Relaxed surfaces of Co5FeSn2Mn2 (I4/mmm)

Miller indices refer to the conventional cell with roughly a = 4.1 Å, c = 17.6 Å. A slab's termination, or an adsorbate's site, needn't be the most stable one. Unless it was free, the lattice is the bulk crystal's, which may come from another functional.

A (001) slab (5 Co, 1 Fe, 2 Mn and 2 Sn atoms, net moment 19.4 μB), relaxed in r2SCAN:
10
Lattice="4.0137 0 0 0 4.0137 0 0 0 20.625" pbc="T T F"
Sn 0 0 7.113
Mn 2.007 2.007 7.393
Co 2.007 0 8.958
Co 0 2.007 8.958
Co 0 0 10.313
Fe 2.007 2.007 10.313
Co 2.007 0 11.667
Co 0 2.007 11.667
Mn 2.007 2.007 13.232
Sn 0 0 13.512

A (001) slab with H added as an adsorbate (20 Co, 4 Fe, 1 H, 8 Mn and 8 Sn atoms, net moment 77 μB), relaxed in r2SCAN with the first 24 atoms held:
41
Lattice="8.0274 0 0 0 8.0274 0 0 0 20.625" pbc="T T F"
Sn 0 0 5.863
Sn 4.014 0 5.863
Sn 0 4.014 5.863
Sn 4.014 4.014 5.863
Mn 2.007 2.007 6.143
Mn 6.021 2.007 6.143
Mn 2.007 6.021 6.143
Mn 6.021 6.021 6.143
Co 2.007 0 7.708
Co 6.021 0 7.708
Co 0 2.007 7.708
Co 4.014 2.007 7.708
Co 2.007 4.014 7.708
Co 6.021 4.014 7.708
Co 0 6.021 7.708
Co 4.014 6.021 7.708
Co 0 0 9.063
Co 4.014 0 9.063
Fe 2.007 2.007 9.063
Fe 6.021 2.007 9.063
Co 0 4.014 9.063
Co 4.014 4.014 9.063
Fe 2.007 6.021 9.063
Fe 6.021 6.021 9.063
Co 2.007 0 10.413
Co 6.021 0 10.413
Co 0 2.007 10.413
Co 4.013 2.007 10.413
Co 2.007 4.013 10.413
Co 6.021 4.014 10.413
Co 0 6.021 10.413
Co 4.014 6.021 10.413
Mn 2.007 2.007 12.029
Mn 6.021 2.007 11.969
Mn 2.007 6.021 11.969
Mn 6.021 6.021 11.98
Sn 0.012 0.012 12.274
Sn 4.002 0.012 12.274
Sn 0.012 4.002 12.274
Sn 4.002 4.002 12.274
H 2.007 2.007 13.649

A (001) slab with CO added as an adsorbate (1 C, 20 Co, 4 Fe, 8 Mn, 1 O and 8 Sn atoms, net moment 77.4 μB), relaxed in r2SCAN with the first 24 atoms held:
42
Lattice="8.0274 0 0 0 8.0274 0 0 0 20.625" pbc="T T F"
Sn 0 0 5.863
Sn 4.014 0 5.863
Sn 0 4.014 5.863
Sn 4.014 4.014 5.863
Mn 2.007 2.007 6.143
Mn 6.021 2.007 6.143
Mn 2.007 6.021 6.143
Mn 6.021 6.021 6.143
Co 2.007 0 7.708
Co 6.021 0 7.708
Co 0 2.007 7.708
Co 4.014 2.007 7.708
Co 2.007 4.014 7.708
Co 6.021 4.014 7.708
Co 0 6.021 7.708
Co 4.014 6.021 7.708
Co 0 0 9.063
Co 4.014 0 9.063
Fe 2.007 2.007 9.063
Fe 6.021 2.007 9.063
Co 0 4.014 9.063
Co 4.014 4.014 9.063
Fe 2.007 6.021 9.063
Fe 6.021 6.021 9.063
Co 2.007 0.014 10.419
Co 6.021 0.003 10.416
Co 0.014 2.007 10.419
Co 4 2.007 10.419
Co 2.007 4 10.419
Co 6.021 4.011 10.416
Co 0.003 6.02 10.416
Co 4.011 6.02 10.416
Mn 6.021 2.007 11.967
Mn 2.007 6.02 11.967
Mn 6.021 6.02 11.974
Mn 2.007 2.007 12.099
Sn 0.006 0.005 12.248
Sn 4.008 0.005 12.247
Sn 0.005 4.008 12.248
Sn 4.009 4.008 12.247
C 2.011 2.008 14.11
O 2.013 2.006 15.249

A (001) slab (20 Co, 4 Fe, 8 Mn and 8 Sn atoms, net moment 77.9 μB), relaxed in r2SCAN with the first 24 atoms held:
40
Lattice="8.0274 0 0 0 8.0274 0 0 0 20.625" pbc="T T F"
Sn 0 0 5.863
Sn 4.014 0 5.863
Sn 0 4.014 5.863
Sn 4.014 4.014 5.863
Mn 2.007 2.007 6.143
Mn 6.021 2.007 6.143
Mn 2.007 6.021 6.143
Mn 6.021 6.021 6.143
Co 2.007 0 7.708
Co 6.021 0 7.708
Co 0 2.007 7.708
Co 4.014 2.007 7.708
Co 2.007 4.014 7.708
Co 6.021 4.014 7.708
Co 0 6.021 7.708
Co 4.014 6.021 7.708
Co 0 0 9.063
Co 4.014 0 9.063
Fe 2.007 2.007 9.063
Fe 6.021 2.007 9.063
Co 0 4.014 9.063
Co 4.014 4.014 9.063
Fe 2.007 6.021 9.063
Fe 6.021 6.021 9.063
Co 2.007 0.001 10.418
Co 6.021 0 10.418
Co 0.001 2.007 10.418
Co 4.013 2.007 10.418
Co 2.007 4.013 10.418
Co 6.021 4.014 10.418
Co 0 6.02 10.418
Co 4.014 6.02 10.418
Mn 2.007 2.007 11.986
Mn 6.021 2.007 11.982
Mn 2.007 6.02 11.982
Mn 6.021 6.02 11.984
Sn 0.002 0.001 12.274
Sn 4.012 0.001 12.274
Sn 0.001 4.012 12.274
Sn 4.013 4.012 12.274
